Relaxed structures: Fm-3m TiN(100) on I4/mmm Mn2Au(001)

5 cells of TiN(100) on 4 of Mn2Au(001), with [031] along [010]; the film is strained by −1.2% and −1.2% in the plane and +0.6% along its normal. The learned potential PET-MAD placed the film on the substrate, for up to three pairs of terminations. DFT then relaxed up to 6 Å on each side of the interface, with the rest of the substrate held and the rest of the film rigid, and the same atoms of each slab alone.

The interface (12 Au, 24 Mn, 30 N and 30 Ti atoms), relaxed in r2SCAN+rVV10:
96
Lattice="6.6124 0 0 0 6.6124 0 0 0 38.4" pbc="T T F"
Au 1.653 1.653 7.234
Au 4.959 1.653 7.234
Au 1.653 4.959 7.234
Au 4.959 4.959 7.234
Mn 0 0 8.66
Mn 3.306 0 8.66
Mn 0 3.306 8.66
Mn 3.306 3.306 8.66
Mn 1.653 1.653 10.034
Mn 4.959 1.653 10.034
Mn 1.653 4.959 10.034
Mn 4.959 4.959 10.034
Au 0 0 11.461
Au 3.306 0 11.461
Au 0 3.306 11.461
Au 3.306 3.306 11.461
Mn 1.653 1.653 12.887
Mn 4.959 1.653 12.887
Mn 1.653 4.959 12.887
Mn 4.959 4.959 12.887
Mn 0.007 0.005 14.249
Mn 3.31 3.31 14.248
Mn 6.607 3.305 14.219
Mn 3.301 0 14.265
Au 1.6 1.717 15.689
Au 5.004 1.707 15.683
Au 1.596 4.893 15.685
Au 5.021 4.918 15.679
Mn 3.295 6.609 16.885
Mn 0 0.004 17.019
Mn 3.326 3.326 17.025
Mn 6.609 3.305 17.54
Mn 1.593 1.008 18.409
Mn 4.301 1.705 18.407
Mn 2.283 4.907 18.41
Mn 4.999 5.609 18.406
N 1.323 0.702 20.318
N 3.99 1.974 20.318
N 2.595 4.647 20.317
N 5.264 5.919 20.316
Ti 3.295 0.006 20.395
Ti 6.009 1.351 20.367
Ti 1.944 2.72 20.366
Ti 4.638 3.898 20.362
Ti 0.576 5.272 20.365
N 6.597 3.31 20.466
Ti 1.317 0.674 22.432
N 5.941 1.321 22.446
Ti 3.961 1.981 22.431
N 1.976 2.654 22.446
N 4.608 3.969 22.445
Ti 2.624 4.64 22.43
N 0.645 5.301 22.446
Ti 5.269 5.949 22.432
N 3.293 0.005 22.459
Ti 6.597 3.311 22.513
Ti 3.292 0.005 24.581
N 1.311 0.669 24.579
Ti 5.943 1.328 24.583
N 3.955 1.986 24.579
Ti 1.969 2.656 24.583
N 6.598 3.312 24.617
Ti 4.616 3.967 24.584
N 2.629 4.637 24.579
Ti 0.642 5.294 24.583
N 5.273 5.954 24.579
N 3.293 0.005 26.689
Ti 1.308 0.667 26.723
N 5.938 1.327 26.689
Ti 3.953 1.989 26.723
N 1.97 2.65 26.689
Ti 6.598 3.312 26.723
N 4.615 3.972 26.689
Ti 2.63 4.634 26.723
N 0.648 5.295 26.689
Ti 5.275 5.957 26.723
Ti 3.289 0.003 28.807
N 1.307 0.664 28.829
Ti 5.934 1.326 28.807
N 3.952 1.987 28.829
Ti 1.967 2.648 28.807
N 6.597 3.31 28.829
Ti 4.612 3.97 28.807
N 2.63 4.632 28.829
Ti 0.644 5.293 28.807
N 5.275 5.954 28.829
Ti 1.308 0.664 30.821
Ti 3.953 1.986 30.821
Ti 6.598 3.309 30.821
Ti 2.63 4.631 30.821
Ti 5.275 5.954 30.821
N 3.292 0.005 31.018
N 5.937 1.327 31.018
N 1.97 2.65 31.018
N 4.615 3.972 31.018
N 0.647 5.295 31.018

The strained slab of Fm-3m TiN(100) alone (30 N and 30 Ti atoms), relaxed in r2SCAN+rVV10:
60
Lattice="6.6124 0 0 0 6.6124 0 0 0 24" pbc="T T F"
N 5.614 0.321 6.641
N 1.647 1.643 6.641
N 4.292 2.965 6.641
N 0.325 4.288 6.641
N 2.969 5.61 6.641
Ti 3.631 0.982 6.826
Ti 6.276 2.304 6.826
Ti 2.308 3.627 6.826
Ti 4.953 4.949 6.826
Ti 0.986 6.272 6.826
Ti 5.615 0.321 8.845
N 3.631 0.982 8.805
Ti 1.647 1.643 8.845
N 6.276 2.304 8.805
Ti 4.292 2.966 8.845
N 2.308 3.627 8.805
Ti 0.324 4.288 8.845
N 4.953 4.949 8.805
Ti 2.97 5.611 8.845
N 0.986 6.272 8.805
Ti 3.631 0.982 10.897
Ti 6.276 2.304 10.897
Ti 2.309 3.627 10.897
Ti 4.954 4.949 10.897
Ti 0.987 6.272 10.897
N 5.615 0.321 10.968
N 1.648 1.643 10.967
N 4.293 2.966 10.968
N 0.325 4.288 10.968
N 2.97 5.611 10.968
N 3.632 0.982 13.048
N 6.277 2.305 13.048
N 2.31 3.627 13.048
N 4.955 4.95 13.048
N 0.987 6.272 13.048
Ti 5.614 0.322 13.081
Ti 1.647 1.644 13.081
Ti 4.292 2.967 13.081
Ti 0.324 4.289 13.081
Ti 2.969 5.612 13.081
N 5.614 0.319 15.187
Ti 3.628 0.98 15.166
N 1.646 1.642 15.187
Ti 6.273 2.303 15.166
N 4.291 2.964 15.187
Ti 2.306 3.625 15.166
N 0.324 4.287 15.187
Ti 4.951 4.948 15.166
N 2.969 5.609 15.187
Ti 0.983 6.27 15.166
Ti 5.614 0.319 17.18
Ti 1.647 1.641 17.18
Ti 4.292 2.964 17.18
Ti 0.324 4.286 17.18
Ti 2.969 5.609 17.18
N 3.631 0.982 17.377
N 6.276 2.305 17.377
N 2.309 3.627 17.377
N 4.954 4.95 17.377
N 0.987 6.272 17.377

The interface (12 Au, 24 Mn, 30 N and 30 Ti atoms), relaxed in r2SCAN+rVV10:
96
Lattice="6.6124 0 0 0 6.6124 0 0 0 38.4" pbc="T T F"
Mn 0 0 6.935
Mn 3.306 0 6.935
Mn 0 3.306 6.935
Mn 3.306 3.306 6.935
Mn 1.653 1.653 8.31
Mn 4.959 1.653 8.31
Mn 1.653 4.959 8.31
Mn 4.959 4.959 8.31
Au 0 0 9.736
Au 3.306 0 9.736
Au 0 3.306 9.736
Au 3.306 3.306 9.736
Mn 1.653 1.653 11.162
Mn 4.959 1.653 11.162
Mn 1.653 4.959 11.162
Mn 4.959 4.959 11.162
Mn 0 0 12.536
Mn 3.306 0 12.536
Mn 0 3.306 12.536
Mn 3.306 3.306 12.536
Au 1.654 1.652 13.972
Au 4.958 1.652 13.973
Au 1.654 4.959 13.973
Au 4.958 4.959 13.976
Mn 6.611 0.001 15.395
Mn 0.002 3.306 15.393
Mn 3.307 3.302 15.395
Mn 3.304 6.61 15.398
Mn 4.959 1.649 16.818
Mn 1.653 1.651 16.803
Mn 1.654 4.958 16.818
Mn 4.957 4.958 16.844
Au 6.607 0.004 18.161
Au 0.006 3.311 18.156
Au 3.314 3.296 18.162
Au 3.298 6.604 18.166
Ti 5.578 0.279 20.792
N 3.631 0.945 20.778
Ti 1.638 1.604 20.777
N 6.26 2.264 20.784
Ti 4.314 2.928 20.791
N 2.299 3.595 20.781
Ti 0.316 4.278 20.793
N 4.947 4.911 20.818
Ti 2.964 5.542 20.791
N 0.981 6.224 20.782
N 1.64 1.603 22.832
N 5.607 0.282 22.856
Ti 3.622 0.942 22.898
Ti 6.269 2.266 22.898
N 4.285 2.925 22.856
Ti 2.301 3.586 22.898
N 0.318 4.249 22.857
Ti 4.946 4.909 22.906
N 2.961 5.571 22.855
Ti 0.978 6.233 22.898
Ti 5.606 0.281 24.991
N 3.623 0.942 25.029
Ti 1.639 1.603 24.981
N 6.269 2.264 25.029
Ti 4.285 2.926 24.991
N 2.301 3.586 25.029
Ti 0.317 4.249 24.991
N 4.946 4.91 25.032
Ti 2.962 5.57 24.991
N 0.979 6.233 25.029
N 5.608 0.281 27.114
Ti 3.623 0.943 27.147
N 1.641 1.603 27.114
Ti 6.268 2.265 27.147
N 4.286 2.926 27.114
Ti 2.301 3.588 27.147
N 0.318 4.248 27.114
Ti 4.946 4.91 27.147
N 2.963 5.571 27.114
Ti 0.978 6.233 27.147
Ti 5.604 0.279 29.232
Ti 1.637 1.601 29.232
Ti 4.282 2.924 29.232
Ti 0.315 4.246 29.232
Ti 2.959 5.569 29.232
N 3.623 0.941 29.253
N 6.268 2.263 29.253
N 2.3 3.585 29.253
N 4.945 4.908 29.253
N 0.978 6.23 29.253
Ti 3.623 0.94 31.246
Ti 6.268 2.262 31.246
Ti 2.301 3.585 31.246
Ti 4.946 4.907 31.246
Ti 0.978 6.23 31.246
N 5.608 0.281 31.443
N 1.64 1.603 31.443
N 4.285 2.926 31.443
N 0.318 4.248 31.443
N 2.963 5.571 31.443
